Relaxed point defects in AlPoI (Pmn21)

Each is one defect in a periodic cell, named by the atoms that it adds and removes. Nearby atoms may have rearranged, and its site needn't be the most stable one. Unless it was free, the lattice is the bulk crystal's, which may come from another functional.

Be in place of one Al atom (Al15BeI16Po16, charge +1), loosely relaxed in r2SCAN+rVV10:
48
Lattice="0 0 12.2212 -8.5252 8.5777 6.1106 -8.5252 -8.5777 6.1106" pbc="T T T"
Po -2.004 1.128 4.342
Al -2.123 -1.161 5.87
Al -6.405 -1.043 5.866
I -4.098 2.937 7.235
I -8.491 -5.519 7.535
I -8.471 3.157 7.454
Po -4.272 -1.436 7.581
Po -8.54 -1.344 7.606
Po -8.57 7.468 7.772
Be -8.376 -7.347 8.886
Al -4.208 0.976 8.851
Al -8.509 1.076 8.887
I -10.69 5.361 10.526
I -6.405 5.418 10.508
I -10.755 -3.155 10.576
I -6.444 -3.101 10.554
Po -10.669 1.344 10.602
Po -6.349 1.383 10.574
Po -2.114 1.421 10.588
Al -6.41 -0.995 11.945
Al -10.686 -1.036 11.958
Al -2.112 -0.905 12.047
Al -14.974 -0.891 12.08
I -8.491 -5.651 13.354
I -12.746 3.098 13.567
I -8.494 3.062 13.564
I -4.241 3.163 13.622
Po -8.542 -1.371 13.666
Po -12.802 -1.333 13.724
Po -4.294 -1.303 13.697
Po -8.516 7.116 13.706
Al -8.524 -7.615 14.972
Al -8.538 1.008 15.02
Al -12.73 1.063 15.039
Al -4.312 1.083 15.019
I -6.437 -3.101 16.641
Po -14.974 1.248 16.643
I -10.684 -3.089 16.666
Po -10.636 1.385 16.777
Po -6.42 1.358 16.76
I -10.664 5.553 16.787
I -6.529 5.542 16.857
Al -14.937 -1.087 18.059
Al -10.669 -1.015 18.096
I -12.807 3.098 19.649
Po -12.817 -1.362 19.808
Al -12.814 1.041 21.105
Po -14.953 1.418 22.824

Be in place of one Al atom (Al15BeI16Po16, atomic moments summing to 0.6 μB), loosely relaxed in r2SCAN+rVV10:
48
Lattice="0 0 12.2212 -8.5252 8.5777 6.1106 -8.5252 -8.5777 6.1106" pbc="T T T"
Po -2 1.233 4.36
Al -2.117 -1.059 5.831
Al -6.393 -1.026 5.847
I -4.201 3.043 7.369
I -8.505 -5.602 7.519
I -8.502 3.118 7.452
Po -8.531 -1.352 7.571
Po -4.255 -1.37 7.556
Po -8.551 7.389 7.701
Be -8.414 -7.465 8.855
Al -8.519 1.042 8.888
Al -4.233 1.014 8.878
I -10.697 -3.134 10.547
I -6.401 -3.099 10.536
I -10.674 5.417 10.546
I -6.393 5.438 10.545
Po -10.665 1.342 10.605
Po -6.377 1.367 10.594
Po -2.125 1.379 10.616
Al -6.391 -1.01 11.947
Al -14.978 -0.973 12.03
Al -10.676 -1.036 11.952
Al -2.092 -0.982 12.012
I -8.532 -5.528 13.5
I -12.78 3.096 13.574
I -8.53 3.095 13.586
I -4.277 3.138 13.601
Po -8.531 -1.352 13.663
Po -12.798 -1.347 13.687
Po -4.271 -1.325 13.682
Po -8.518 7.199 13.673
Al -8.53 -7.566 14.995
Al -12.805 1.035 15.024
Al -8.535 1.023 15.016
Al -4.26 1.057 15.017
I -6.413 -3.102 16.643
Po -15.002 1.302 16.639
I -10.669 -3.104 16.663
Po -10.667 1.364 16.739
Po -6.4 1.36 16.736
I -10.642 5.511 16.7
I -6.456 5.513 16.725
Al -14.931 -1.02 18.031
Al -10.667 -1.016 18.075
I -12.812 3.117 19.684
Po -12.813 -1.337 19.784
Al -12.812 1.045 21.113
Po -14.943 1.381 22.842
